Relaxed structures: Be8CoIrAl2

A uniaxial stress strained Be8CoIrAl2 along [100]. Positive strain is tensile. Indices refer to the conventional cell of the ordered crystal (P-4m2). On the cubic axes of the simpler crystal in which Ir and Co aren't told apart, [100] is of the type <110>. The atoms and the rest of the lattice relaxed, so that the only stress is the imposed one.

Be8CoIrAl2 (P-4m2), relaxed in r2SCAN (VASP):
{"group": "P-4m2", "cell": {"a": 4.26, "c": 12.038}, "sites": [["Al", "1a", 0, 0, 0], ["Al", "1d", 0, 0, 0.5], ["Al", "2f", 0.5, 0.5, 0.2555], ["Be", "4j", 0, 0.2471, 0.3152], ["Be", "4j", 0, 0.2509, 0.8091], ["Be", "4k", 0.2507, 0.5, 0.9361], ["Be", "4k", 0.251, 0.5, 0.4396], ["Co", "2g", 0, 0.5, 0.6235], ["Ir", "2g", 0, 0.5, 0.1263]]}

Be8CoIrAl2 (P-4m2), relaxed in PBEsol (VASP):
{"group": "P-4m2", "cell": {"a": 4.254, "c": 12.023}, "sites": [["Al", "1a", 0, 0, 0], ["Al", "1d", 0, 0, 0.5], ["Al", "2f", 0.5, 0.5, 0.2556], ["Be", "4j", 0, 0.2471, 0.315], ["Be", "4j", 0, 0.2507, 0.8092], ["Be", "4k", 0.2509, 0.5, 0.9362], ["Be", "4k", 0.2511, 0.5, 0.4396], ["Co", "2g", 0, 0.5, 0.6236], ["Ir", "2g", 0, 0.5, 0.1262]]}

Be8CoIrAl2 (P-4m2), -1% uniaxial strain along [100], relaxed in r2SCAN (VASP):
{"group": "Pmm2", "cell": {"a": 4.217, "b": 4.266, "c": 12.051}, "sites": [["Al", "1b", 0, 0.5, 0.3806], ["Al", "1b", 0, 0.5, 0.8693], ["Al", "1c", 0.5, 0, 0.1251], ["Al", "1c", 0.5, 0, 0.6248], ["Be", "2e", 0.2492, 0, 0.3159], ["Be", "2e", 0.2528, 0, 0.8098], ["Be", "2f", 0.2491, 0.5, 0.5646], ["Be", "2f", 0.2492, 0.5, 0.061], ["Be", "2g", 0, 0.2509, 0.189], ["Be", "2g", 0, 0.2515, 0.6856], ["Be", "2h", 0.5, 0.2466, 0.4404], ["Be", "2h", 0.5, 0.2507, 0.9342], ["Co", "1a", 0, 0, 0.5013], ["Co", "1d", 0.5, 0.5, 0.7483], ["Ir", "1a", 0, 0, 0.9986], ["Ir", "1d", 0.5, 0.5, 0.2512]]}

Be8CoIrAl2 (P-4m2), -1% uniaxial strain along [100], relaxed in PBEsol (VASP):
{"group": "Pmm2", "cell": {"a": 4.212, "b": 4.259, "c": 12.032}, "sites": [["Al", "1b", 0, 0.5, 0.3807], ["Al", "1b", 0, 0.5, 0.8692], ["Al", "1c", 0.5, 0, 0.1251], ["Al", "1c", 0.5, 0, 0.6248], ["Be", "2e", 0.2494, 0, 0.3158], ["Be", "2e", 0.2528, 0, 0.8099], ["Be", "2f", 0.249, 0.5, 0.5646], ["Be", "2f", 0.2491, 0.5, 0.0611], ["Be", "2g", 0, 0.251, 0.1889], ["Be", "2g", 0, 0.2515, 0.6856], ["Be", "2h", 0.5, 0.2466, 0.4402], ["Be", "2h", 0.5, 0.2505, 0.9342], ["Co", "1a", 0, 0, 0.5013], ["Co", "1d", 0.5, 0.5, 0.7484], ["Ir", "1a", 0, 0, 0.9986], ["Ir", "1d", 0.5, 0.5, 0.2512]]}

Be8CoIrAl2 (P-4m2), -0.5% uniaxial strain along [100], relaxed in r2SCAN (VASP):
{"group": "Pmm2", "cell": {"a": 4.238, "b": 4.263, "c": 12.044}, "sites": [["Al", "1b", 0, 0.5, 0.3806], ["Al", "1b", 0, 0.5, 0.8694], ["Al", "1c", 0.5, 0, 0.1251], ["Al", "1c", 0.5, 0, 0.6249], ["Be", "2e", 0.2491, 0, 0.3159], ["Be", "2e", 0.2528, 0, 0.8098], ["Be", "2f", 0.2491, 0.5, 0.5646], ["Be", "2f", 0.2493, 0.5, 0.0611], ["Be", "2g", 0, 0.2508, 0.1889], ["Be", "2g", 0, 0.2512, 0.6855], ["Be", "2h", 0.5, 0.2469, 0.4403], ["Be", "2h", 0.5, 0.2508, 0.9341], ["Co", "1a", 0, 0, 0.5014], ["Co", "1d", 0.5, 0.5, 0.7484], ["Ir", "1a", 0, 0, 0.9987], ["Ir", "1d", 0.5, 0.5, 0.2512]]}

Be8CoIrAl2 (P-4m2), -0.5% uniaxial strain along [100], relaxed in PBEsol (VASP):
{"group": "Pmm2", "cell": {"a": 4.233, "b": 4.255, "c": 12.024}, "sites": [["Al", "1b", 0, 0.5, 0.3807], ["Al", "1b", 0, 0.5, 0.8693], ["Al", "1c", 0.5, 0, 0.1251], ["Al", "1c", 0.5, 0, 0.6249], ["Be", "2e", 0.2493, 0, 0.3158], ["Be", "2e", 0.2529, 0, 0.8099], ["Be", "2f", 0.249, 0.5, 0.5646], ["Be", "2f", 0.2491, 0.5, 0.0611], ["Be", "2g", 0, 0.2509, 0.1889], ["Be", "2g", 0, 0.2513, 0.6855], ["Be", "2h", 0.5, 0.2469, 0.4401], ["Be", "2h", 0.5, 0.2506, 0.9342], ["Co", "1a", 0, 0, 0.5014], ["Co", "1d", 0.5, 0.5, 0.7485], ["Ir", "1a", 0, 0, 0.9987], ["Ir", "1d", 0.5, 0.5, 0.2512]]}

Be8CoIrAl2 (P-4m2), +0.5% uniaxial strain along [100], relaxed in r2SCAN (VASP):
{"group": "Pmm2", "cell": {"a": 4.257, "b": 4.281, "c": 12.031}, "sites": [["Al", "1b", 0, 0.5, 0.3749], ["Al", "1b", 0, 0.5, 0.875], ["Al", "1c", 0.5, 0, 0.1305], ["Al", "1c", 0.5, 0, 0.6195], ["Be", "2e", 0.2506, 0, 0.8111], ["Be", "2e", 0.2507, 0, 0.3147], ["Be", "2f", 0.2474, 0.5, 0.5599], ["Be", "2f", 0.251, 0.5, 0.066], ["Be", "2g", 0, 0.2491, 0.6841], ["Be", "2g", 0, 0.2529, 0.1901], ["Be", "2h", 0.5, 0.249, 0.4354], ["Be", "2h", 0.5, 0.2493, 0.9388], ["Co", "1a", 0, 0, 0.4985], ["Co", "1d", 0.5, 0.5, 0.2513], ["Ir", "1a", 0, 0, 0.0012], ["Ir", "1d", 0.5, 0.5, 0.7487]]}

Be8CoIrAl2 (P-4m2), +0.5% uniaxial strain along [100], relaxed in PBEsol (VASP):
{"group": "Pmm2", "cell": {"a": 4.249, "b": 4.276, "c": 12.01}, "sites": [["Al", "1b", 0, 0.5, 0.3749], ["Al", "1b", 0, 0.5, 0.8751], ["Al", "1c", 0.5, 0, 0.1306], ["Al", "1c", 0.5, 0, 0.6194], ["Be", "2e", 0.2508, 0, 0.8112], ["Be", "2e", 0.2508, 0, 0.3147], ["Be", "2f", 0.2474, 0.5, 0.56], ["Be", "2f", 0.2508, 0.5, 0.0659], ["Be", "2g", 0, 0.2493, 0.6841], ["Be", "2g", 0, 0.253, 0.19], ["Be", "2h", 0.5, 0.2489, 0.4354], ["Be", "2h", 0.5, 0.2492, 0.9388], ["Co", "1a", 0, 0, 0.4985], ["Co", "1d", 0.5, 0.5, 0.2513], ["Ir", "1a", 0, 0, 0.0012], ["Ir", "1d", 0.5, 0.5, 0.7487]]}

Be8CoIrAl2 (P-4m2), +1% uniaxial strain along [100], relaxed in r2SCAN (VASP):
{"group": "Pmm2", "cell": {"a": 4.254, "b": 4.302, "c": 12.025}, "sites": [["Al", "1b", 0, 0.5, 0.3748], ["Al", "1b", 0, 0.5, 0.8751], ["Al", "1c", 0.5, 0, 0.1304], ["Al", "1c", 0.5, 0, 0.6195], ["Be", "2e", 0.2505, 0, 0.3148], ["Be", "2e", 0.2505, 0, 0.8112], ["Be", "2f", 0.2476, 0.5, 0.56], ["Be", "2f", 0.2511, 0.5, 0.066], ["Be", "2g", 0, 0.249, 0.6841], ["Be", "2g", 0, 0.2529, 0.1901], ["Be", "2h", 0.5, 0.249, 0.4354], ["Be", "2h", 0.5, 0.2493, 0.9388], ["Co", "1a", 0, 0, 0.4985], ["Co", "1d", 0.5, 0.5, 0.2512], ["Ir", "1a", 0, 0, 0.0011], ["Ir", "1d", 0.5, 0.5, 0.7487]]}

Be8CoIrAl2 (P-4m2), +1% uniaxial strain along [100], relaxed in PBEsol (VASP):
{"group": "Pmm2", "cell": {"a": 4.246, "b": 4.297, "c": 12.003}, "sites": [["Al", "1b", 0, 0.5, 0.3748], ["Al", "1b", 0, 0.5, 0.8751], ["Al", "1c", 0.5, 0, 0.1305], ["Al", "1c", 0.5, 0, 0.6194], ["Be", "2e", 0.2505, 0, 0.3148], ["Be", "2e", 0.2507, 0, 0.8112], ["Be", "2f", 0.2476, 0.5, 0.5601], ["Be", "2f", 0.2509, 0.5, 0.0659], ["Be", "2g", 0, 0.2492, 0.6841], ["Be", "2g", 0, 0.253, 0.19], ["Be", "2h", 0.5, 0.2489, 0.4354], ["Be", "2h", 0.5, 0.2492, 0.9388], ["Co", "1a", 0, 0, 0.4985], ["Co", "1d", 0.5, 0.5, 0.2512], ["Ir", "1a", 0, 0, 0.0011], ["Ir", "1d", 0.5, 0.5, 0.7487]]}

Be8CoIrAl2 (P-4m2), +1% uniaxial strain along [100], other dimensions held, relaxed in r2SCAN (VASP):
{"group": "Pmm2", "cell": {"a": 4.259, "b": 4.302, "c": 12.037}, "sites": [["Al", "1b", 0, 0.5, 0.3748], ["Al", "1b", 0, 0.5, 0.8751], ["Al", "1c", 0.5, 0, 0.1304], ["Al", "1c", 0.5, 0, 0.6196], ["Be", "2e", 0.2505, 0, 0.3147], ["Be", "2e", 0.2505, 0, 0.8112], ["Be", "2f", 0.2476, 0.5, 0.56], ["Be", "2f", 0.2511, 0.5, 0.066], ["Be", "2g", 0, 0.2491, 0.6841], ["Be", "2g", 0, 0.2529, 0.1901], ["Be", "2h", 0.5, 0.249, 0.4354], ["Be", "2h", 0.5, 0.2493, 0.9388], ["Co", "1a", 0, 0, 0.4985], ["Co", "1d", 0.5, 0.5, 0.2512], ["Ir", "1a", 0, 0, 0.0011], ["Ir", "1d", 0.5, 0.5, 0.7487]]}

Be8CoIrAl2 (P-4m2), +1% uniaxial strain along [100], other dimensions held, relaxed in PBEsol (VASP):
{"group": "Pmm2", "cell": {"a": 4.254, "b": 4.297, "c": 12.023}, "sites": [["Al", "1b", 0, 0.5, 0.3748], ["Al", "1b", 0, 0.5, 0.8751], ["Al", "1c", 0.5, 0, 0.1304], ["Al", "1c", 0.5, 0, 0.6195], ["Be", "2e", 0.2506, 0, 0.3147], ["Be", "2e", 0.2507, 0, 0.8112], ["Be", "2f", 0.2476, 0.5, 0.5602], ["Be", "2f", 0.2509, 0.5, 0.0659], ["Be", "2g", 0, 0.2493, 0.6842], ["Be", "2g", 0, 0.253, 0.1899], ["Be", "2h", 0.5, 0.2489, 0.4354], ["Be", "2h", 0.5, 0.2492, 0.9388], ["Co", "1a", 0, 0, 0.4985], ["Co", "1d", 0.5, 0.5, 0.2512], ["Ir", "1a", 0, 0, 0.0011], ["Ir", "1d", 0.5, 0.5, 0.7487]]}
